Relaxed structures: Li2MoOF5

In Li2MoOF5, every Mo atom was replaced by Cr or W. Each began in the structure of Li2MoOF5, and the atoms and the lattice relaxed within its symmetry.

Li2MoOF5 (Cm), spin-polarized, relaxed in HSE06:
{"group": "Cm", "cell": {"a": 4.928, "b": 8.683, "c": 4.547, "beta": 90.72}, "sites": [["F", "2a", 0.1759, 0, 0.7702], ["F", "4b", 0.1437, 0.3422, 0.782], ["F", "4b", 0.3135, 0.159, 0.2815], ["Li", "4b", 0.005, 0.1648, 0.9966], ["Mo", "2a", 0.011, 0.5, 0.5019], ["O", "2a", 0.2834, 0.5, 0.2892]]}

Li2CrOF5 (Cm), spin-polarized, relaxed in PBEsol:
{"group": "Cm", "cell": {"a": 5.044, "b": 8.931, "c": 4.778, "beta": 108.75}, "sites": [["Cr", "2a", 0.4815, 0, 0.5215], ["F", "2a", 0.2319, 0, 0.7775], ["F", "4b", 0.1754, 0.3521, 0.7974], ["F", "4b", 0.2455, 0.1435, 0.3164], ["Li", "4b", 0.0723, 0.1626, 0.9015], ["O", "2a", 0.1949, 0.5, 0.3519]]}

Li2WOF5 (Cm), relaxed in PBEsol:
{"group": "Cm", "cell": {"a": 4.936, "b": 8.576, "c": 4.534, "beta": 90.63}, "sites": [["F", "2a", 0.1784, 0, 0.2326], ["F", "4b", 0.143, 0.34, 0.2219], ["F", "4b", 0.3171, 0.1608, 0.7219], ["Li", "4b", 0.4941, 0.3375, 0.9865], ["O", "2a", 0.2953, 0.5, 0.7261], ["W", "2a", 0.0127, 0.5, 0.4992]]}

Li2WOF5 (Cm), relaxed in HSE06:
{"group": "Cm", "cell": {"a": 4.944, "b": 8.595, "c": 4.562, "beta": 90.78}, "sites": [["F", "2a", 0.1788, 0, 0.2315], ["F", "4b", 0.1419, 0.341, 0.2226], ["F", "4b", 0.3167, 0.1594, 0.7205], ["Li", "4b", 0.4964, 0.3375, 0.9889], ["O", "2a", 0.2928, 0.5, 0.7233], ["W", "2a", 0.0133, 0.5, 0.4998]]}

Li2CrOF5 (Cm), held on the lattice of Li2MoOF5, spin-polarized, relaxed in r2SCAN:
{"group": "Cm", "cell": {"a": 4.894, "b": 8.583, "c": 4.518, "beta": 90.16}, "sites": [["Cr", "2a", 0.0059, 0.5, 0.5061], ["F", "2a", 0.1799, 0, 0.7658], ["F", "4b", 0.1358, 0.3503, 0.7766], ["F", "4b", 0.3206, 0.1513, 0.2983], ["Li", "4b", 0.0148, 0.1665, 0.9753], ["O", "2a", 0.2665, 0.5, 0.3091]]}

Li2CrOF5 (Cm), held on the lattice of Li2MoOF5, spin-polarized, relaxed in PBEsol:
{"group": "Cm", "cell": {"a": 4.922, "b": 8.623, "c": 4.514, "beta": 90.21}, "sites": [["Cr", "2a", 0.0057, 0.5, 0.5065], ["F", "2a", 0.1815, 0, 0.7674], ["F", "4b", 0.135, 0.351, 0.7772], ["F", "4b", 0.3209, 0.1502, 0.301], ["Li", "4b", 0.0153, 0.1656, 0.9711], ["O", "2a", 0.2652, 0.5, 0.3089]]}

Li2CrOF5 (Cm), held on the lattice of Li2MoOF5, spin-polarized, relaxed in HSE06:
{"group": "Cm", "cell": {"a": 4.928, "b": 8.686, "c": 4.547, "beta": 90.75}, "sites": [["Cr", "2a", 0.0036, 0.5, 0.5085], ["F", "2a", 0.1806, 0, 0.7703], ["F", "4b", 0.1353, 0.352, 0.7789], ["F", "4b", 0.3178, 0.148, 0.3056], ["Li", "4b", 0.023, 0.1665, 0.9571], ["O", "2a", 0.2582, 0.5, 0.3195]]}
